Relaxed structures from a DFT study of these cases:
- Ni on Si's site in RhSi (Pnma)
- Ni on Rh's site in RhSi (Pnma)

They can include metastable forms and reference structures, such as a clean host or a free molecule. Learned potentials proposed many of the starting structures, and made any amorphous part.

A periodic cell (NiRh96Si95, net moment 1.5 μB), relaxed in r2SCAN:
192
Lattice="-11.0899 9.2842 0 11.0899 9.2842 0 0 -9.2842 -12.7443" pbc="T T T"
Si 1.752 -6.979 -12.378
Si -3.781 -3.88 -12.372
Si 1.745 -3.872 -12.377
Si 7.339 -0.873 -12.426
Si -9.349 -0.796 -12.398
Si -3.781 -0.762 -12.372
Si 1.745 -0.77 -12.377
Si 1.752 2.337 -12.378
Si 7.303 2.281 -12.377
Si -3.787 2.362 -12.377
Si 1.741 5.438 -12.398
Si -3.751 5.515 -12.426
Rh 0.01 -5.446 -11.455
Rh -5.511 -2.321 -11.459
Rh 0.008 -2.321 -11.459
Rh 5.563 0.737 -11.454
Rh -5.528 0.79 -11.457
Rh 0.01 0.804 -11.455
Rh -5.527 3.905 -11.454
Rh 0.013 3.912 -11.458
Rh 5.562 3.852 -11.457
Rh 0.013 10.014 -11.458
Rh 5.549 -2.321 -11.442
Rh 0.051 6.963 -11.387
Rh -2.759 -5.454 -10.854
Rh -2.753 -2.321 -10.852
Rh 8.328 0.7 -10.861
Rh -8.302 0.754 -10.856
Rh -2.759 0.812 -10.854
Rh -2.762 3.942 -10.861
Rh 2.788 3.888 -10.856
Rh 2.782 -5.419 -10.85
Rh 2.774 -2.321 -10.845
Rh 2.782 0.777 -10.85
Rh 2.822 6.963 -10.848
Rh -2.777 6.963 -10.725
Si -1.02 -3.88 -9.937
Si -6.551 -0.772 -9.93
Si -1.02 -0.762 -9.937
Si 4.515 -0.779 -9.911
Si -6.564 2.333 -9.937
Si 4.526 2.309 -9.937
Si 10.066 2.288 -9.932
Si -1.023 2.355 -9.932
Si -6.575 5.421 -9.911
Si -1.026 5.435 -9.895
Si 4.539 5.414 -9.93
Si -1.026 8.491 -9.895
Si 1.012 -5.425 -9.2
Si -4.519 -2.321 -9.198
Si 1.008 -2.321 -9.197
Si -4.525 0.783 -9.202
Si 1.012 0.783 -9.2
Si 6.56 0.762 -9.201
Si -4.53 3.88 -9.201
Si 1.021 3.88 -9.197
Si 6.565 3.859 -9.202
Si -4.547 6.963 -9.157
Si 1.044 6.963 -9.186
Si 1.021 10.046 -9.197
Rh -2.783 -0.761 -8.281
Rh 2.752 -0.772 -8.264
Rh -8.332 2.32 -8.275
Rh -2.79 2.338 -8.278
Rh 2.758 2.322 -8.275
Rh 8.3 2.304 -8.278
Rh -8.338 5.414 -8.264
Rh 2.767 5.411 -8.268
Rh 8.307 5.404 -8.281
Rh 2.767 8.515 -8.268
Rh -2.79 5.395 -8.233
Rh -2.79 8.531 -8.233
Rh -0.016 -3.877 -7.671
Rh -5.554 -0.768 -7.671
Rh -0.016 -0.765 -7.671
Rh -5.561 2.325 -7.668
Rh -0.015 2.334 -7.667
Rh 5.528 2.318 -7.668
Rh -0.01 5.423 -7.652
Rh 5.536 5.41 -7.671
Rh -0.01 8.503 -7.652
Rh -0.015 11.592 -7.667
Rh 5.524 -0.764 -7.648
Rh -5.566 5.406 -7.648
Si -1.753 -2.321 -6.755
Si -1.752 0.783 -6.749
Si 3.787 0.776 -6.736
Si -7.302 3.866 -6.736
Si -1.75 3.865 -6.723
Si 3.793 3.866 -6.738
Si 9.338 3.859 -6.749
Si -7.304 6.963 -6.73
Si -1.759 6.963 -6.724
Si 3.795 6.963 -6.739
Si -1.75 10.061 -6.723
Si 3.793 10.061 -6.738
Si -3.79 -0.771 -6.022
Si 1.748 -0.776 -6.006
Si -3.799 2.325 -6.017
Si 1.753 2.324 -6.014
Si 7.291 2.317 -6.017
Si -9.342 5.418 -6.006
Si -3.793 5.412 -5.991
Si 1.757 5.417 -6.005
Si 7.3 5.413 -6.022
Si -3.793 8.514 -5.991
Si 1.757 8.509 -6.005
Si 1.753 11.603 -6.014
Rh 0.009 -2.321 -5.094
Rh 0.016 0.782 -5.092
Rh -5.532 3.864 -5.078
Rh 0.015 3.866 -5.076
Rh 5.555 3.874 -5.085
Rh -5.533 6.963 -5.075
Rh 0.011 6.963 -5.073
Rh 5.558 6.963 -5.089
Rh -5.532 10.062 -5.078
Rh 0.015 10.06 -5.076
Rh 5.555 10.052 -5.085
Rh 0.016 13.145 -5.092
Rh -2.76 0.786 -4.503
Rh 2.791 0.776 -4.48
Rh -8.299 3.867 -4.48
Rh -2.759 3.854 -4.467
Rh 2.785 3.867 -4.477
Rh 8.33 3.856 -4.503
Rh -8.309 6.963 -4.472
Rh -2.762 6.963 -4.461
Rh 2.783 6.963 -4.474
Rh 8.331 6.963 -4.498
Rh -2.759 10.072 -4.467
Rh 2.785 10.06 -4.477
Si -1.019 -0.778 -3.566
Si -1.019 14.704 -3.566
Si -1.021 2.316 -3.547
Si 4.527 2.326 -3.548
Si -6.559 5.416 -3.546
Si -1.019 5.413 -3.546
Si 4.522 5.422 -3.55
Si -6.559 8.51 -3.546
Si -1.019 8.514 -3.546
Si 4.522 8.504 -3.55
Si -1.021 11.61 -3.547
Si 4.527 11.6 -3.548
Si 1.034 0.781 -2.84
Si -4.525 3.854 -2.815
Si 1.02 3.864 -2.818
Si 6.56 3.879 -2.833
Si -10.092 6.963 -2.796
Si -4.522 6.963 -2.807
Si 1.012 6.963 -2.812
Si 6.583 6.963 -2.829
Si 6.56 10.048 -2.833
Si -4.525 10.072 -2.815
Si 1.02 10.062 -2.818
Si 1.034 13.145 -2.84
Rh 8.266 8.565 -1.976
Rh -2.824 14.645 -1.976
Rh -2.787 2.301 -1.889
Rh 2.761 2.32 -1.895
Rh -2.782 5.396 -1.89
Rh 2.751 5.416 -1.895
Rh -8.32 8.504 -1.897
Rh -2.782 8.53 -1.89
Rh 2.751 8.51 -1.895
Rh -2.787 11.625 -1.889
Rh 2.761 11.607 -1.895
Rh 2.77 14.707 -1.897
Rh -0.015 -0.698 -1.334
Rh -0.016 2.311 -1.292
Rh -5.547 5.405 -1.287
Rh -0.016 5.4 -1.286
Rh 5.518 5.429 -1.292
Rh -5.547 8.521 -1.287
Rh -0.016 8.526 -1.286
Rh 5.518 8.497 -1.292
Rh -5.559 11.626 -1.287
Rh -0.016 11.616 -1.292
Rh 5.531 11.584 -1.287
Rh -0.015 14.624 -1.334
Si -1.757 3.846 -0.361
Si 3.79 3.875 -0.36
Si -7.282 6.963 -0.365
Si -1.758 6.963 -0.369
Si 3.784 6.963 -0.357
Si 9.334 9.99 -0.365
Si -7.295 10.054 -0.367
Si -1.757 10.08 -0.361
Si 3.79 10.052 -0.36
Si -1.756 13.22 -0.365
Si 3.795 13.157 -0.367
Ni -1.834 16.247 -0.323

A periodic cell (NiRh95Si96), relaxed in r2SCAN:
192
Lattice="-11.0899 9.2842 0 11.0899 9.2842 0 0 -9.2842 -12.7443" pbc="T T T"
Si 1.753 -6.964 -12.38
Si -3.794 -3.868 -12.373
Si 1.755 -3.869 -12.379
Si -9.341 -0.774 -12.382
Si -3.794 -0.774 -12.373
Si 1.755 -0.773 -12.379
Si 7.298 -0.777 -12.393
Si -3.791 2.321 -12.382
Si 1.753 2.322 -12.38
Si 7.299 2.321 -12.382
Si -3.792 5.419 -12.393
Si 1.749 5.416 -12.382
Rh 0.011 -5.414 -11.45
Rh 5.556 -2.321 -11.46
Rh 0.011 0.772 -11.45
Rh 5.556 0.772 -11.458
Rh -5.534 3.87 -11.458
Rh 0.01 3.867 -11.458
Rh 0.011 6.963 -11.461
Rh 0.01 10.06 -11.458
Rh -5.532 -2.321 -11.446
Rh 0.01 -2.321 -11.447
Rh -5.533 0.775 -11.45
Rh 5.557 3.868 -11.45
Rh 8.328 0.767 -10.86
Rh -2.762 3.876 -10.86
Rh -2.76 6.963 -10.862
Rh -2.762 -5.419 -10.843
Rh 2.783 -5.418 -10.849
Rh -2.762 -2.321 -10.835
Rh 2.782 -2.321 -10.848
Rh -8.305 0.77 -10.849
Rh -2.762 0.777 -10.843
Rh 2.783 0.776 -10.849
Rh 2.785 3.872 -10.849
Rh 2.786 6.963 -10.849
Si -1.023 -3.87 -9.915
Si -6.557 -0.772 -9.915
Si -1.023 -0.772 -9.915
Si 4.521 -0.774 -9.926
Si -6.564 2.323 -9.923
Si -1.019 2.324 -9.923
Si 4.526 2.319 -9.923
Si 10.071 2.318 -9.923
Si -6.569 5.416 -9.926
Si -1.016 5.416 -9.927
Si 4.533 5.414 -9.915
Si -1.016 8.51 -9.927
Si 1.017 -5.417 -9.189
Si -4.525 -2.321 -9.179
Si 1.015 -2.321 -9.188
Si -4.525 0.78 -9.187
Si 1.017 0.775 -9.189
Si 6.563 0.766 -9.2
Si -4.527 3.876 -9.2
Si 1.022 3.872 -9.197
Si 6.565 3.862 -9.187
Si -4.527 6.963 -9.204
Si 1.024 6.963 -9.2
Si 1.022 10.054 -9.197
Rh 2.756 -0.772 -8.268
Rh -8.328 2.318 -8.268
Rh -2.784 2.336 -8.269
Rh 2.762 2.324 -8.268
Rh 8.306 2.307 -8.269
Rh -8.334 5.414 -8.268
Rh -2.784 5.422 -8.275
Rh 2.768 5.418 -8.266
Rh -2.784 8.504 -8.275
Rh 2.768 8.508 -8.266
Rh -2.782 -0.764 -8.248
Rh 8.308 5.406 -8.248
Rh -0.016 -3.868 -7.654
Rh -0.016 -0.774 -7.654
Rh 5.529 -0.781 -7.666
Rh -5.556 2.334 -7.661
Rh -0.01 2.332 -7.663
Rh 5.534 2.308 -7.661
Rh -5.561 5.423 -7.666
Rh -0.007 5.423 -7.664
Rh -0.007 8.504 -7.664
Rh -0.01 11.594 -7.663
Rh -5.545 -0.769 -7.647
Rh 5.545 5.411 -7.647
Si -1.772 -2.321 -6.73
Si -1.754 0.788 -6.732
Si 3.787 0.772 -6.736
Si -7.303 3.87 -6.736
Si -1.749 3.881 -6.737
Si 3.801 3.866 -6.736
Si 9.335 3.854 -6.732
Si -7.313 6.963 -6.736
Si -1.747 6.963 -6.737
Si 3.813 6.963 -6.734
Si -1.749 10.046 -6.737
Si 3.801 10.06 -6.736
Si -3.771 -0.773 -5.969
Si 1.741 -0.767 -6.004
Si -3.792 2.347 -6.009
Si 1.755 2.328 -6.008
Si 7.298 2.296 -6.009
Si -9.349 5.409 -6.004
Si -3.798 5.426 -6.017
Si 1.765 5.419 -6.01
Si 7.319 5.415 -5.969
Si -3.798 8.501 -6.017
Si 1.765 8.507 -6.01
Si 1.755 11.598 -6.008
Rh -0.059 -2.321 -5.069
Rh 0.008 0.794 -5.085
Rh -5.537 3.884 -5.082
Rh 0.017 3.887 -5.082
Rh 5.563 3.851 -5.077
Rh -5.547 6.963 -5.082
Rh 0.024 6.963 -5.082
Rh 5.62 6.963 -5.08
Rh -5.537 10.043 -5.082
Rh 0.017 10.039 -5.082
Rh 5.563 10.075 -5.077
Rh 0.008 13.133 -5.085
Rh -2.761 0.82 -4.477
Rh 2.779 0.775 -4.475
Rh 8.329 3.822 -4.477
Rh -8.311 3.867 -4.475
Rh -2.76 3.902 -4.477
Rh 2.79 3.872 -4.477
Rh -8.338 6.963 -4.479
Rh -2.761 6.963 -4.477
Rh 2.813 6.963 -4.476
Ni 8.325 6.963 -4.503
Rh -2.76 10.025 -4.477
Rh 2.79 10.054 -4.477
Si -1.043 -0.759 -3.576
Si 4.541 5.41 -3.555
Si 4.541 8.516 -3.555
Si -1.043 14.685 -3.576
Si -1.016 2.342 -3.55
Si 4.526 2.313 -3.55
Si -6.575 5.419 -3.547
Si -1.016 5.424 -3.542
Si -6.575 8.508 -3.547
Si -1.016 8.502 -3.542
Si -1.016 11.584 -3.55
Si 4.526 11.613 -3.55
Si 1.01 0.776 -2.825
Si -4.526 3.876 -2.821
Si 1.026 3.873 -2.82
Si 6.567 3.861 -2.821
Si -10.097 6.963 -2.821
Si -4.53 6.963 -2.822
Si 1.032 6.963 -2.822
Si 6.59 6.963 -2.841
Si -4.526 10.051 -2.821
Si 1.026 10.053 -2.82
Si 6.567 10.065 -2.821
Si 1.01 13.15 -2.825
Rh -2.783 2.33 -1.897
Rh 2.761 2.318 -1.896
Rh -2.785 5.425 -1.889
Rh 2.768 5.418 -1.899
Rh -8.338 8.505 -1.898
Rh -2.785 8.502 -1.889
Rh 2.768 8.509 -1.899
Rh 8.304 8.489 -1.943
Rh -2.783 11.597 -1.897
Rh 2.761 11.609 -1.896
Rh -2.786 14.721 -1.943
Rh 2.752 14.705 -1.898
Rh -0.021 -0.768 -1.294
Rh -0.012 2.328 -1.291
Rh -5.561 5.419 -1.286
Rh -0.009 5.42 -1.287
Rh 5.539 5.42 -1.298
Rh -5.561 8.507 -1.286
Rh -0.009 8.506 -1.287
Rh 5.539 8.507 -1.298
Rh -5.556 11.601 -1.29
Rh -0.012 11.598 -1.291
Rh 5.534 11.61 -1.29
Rh -0.021 14.694 -1.294
Si -1.754 3.873 -0.361
Si 3.793 3.867 -0.367
Si -7.301 6.963 -0.361
Si -1.753 6.963 -0.353
Si 3.794 6.963 -0.365
Si -7.3 10.054 -0.364
Si -1.754 10.054 -0.361
Si 3.793 10.06 -0.367
Si 9.335 10.056 -0.378
Si -1.755 13.155 -0.378
Si 3.79 13.157 -0.364
Si -1.752 16.247 -0.378
